Relaxed crystal structures

ZrNbN (P4/nmm), relaxed in r2SCAN:
{"group": "P4/nmm", "origin": 2, "cell": {"a": 3.325, "c": 7.849}, "sites": [["Zr", "2c", 0.25, 0.25, 0.1444], ["Nb", "2c", 0.25, 0.25, 0.5866], ["N", "2c", 0.25, 0.25, 0.8619]]}

DyZrN2 (R-3m), relaxed in r2SCAN:
{"group": "R-3m", "cell": {"a": 3.322, "c": 16.46}, "sites": [["Dy", "3a", 0, 0, 0], ["Zr", "3b", 0, 0, 0.5], ["N", "6c", 0, 0, 0.2437]]}

Zr4GaN2 (Cmcm), relaxed in r2SCAN:
{"group": "Cmcm", "cell": {"a": 3.389, "b": 11.165, "c": 11.583}, "sites": [["Zr", "4a", 0, 0, 0], ["Zr", "4c", 0, 0.4218, 0.25], ["Zr", "8f", 0, 0.2618, 0.6054], ["Ga", "4c", 0, 0.11, 0.25], ["N", "8f", 0, 0.3671, 0.062]]}
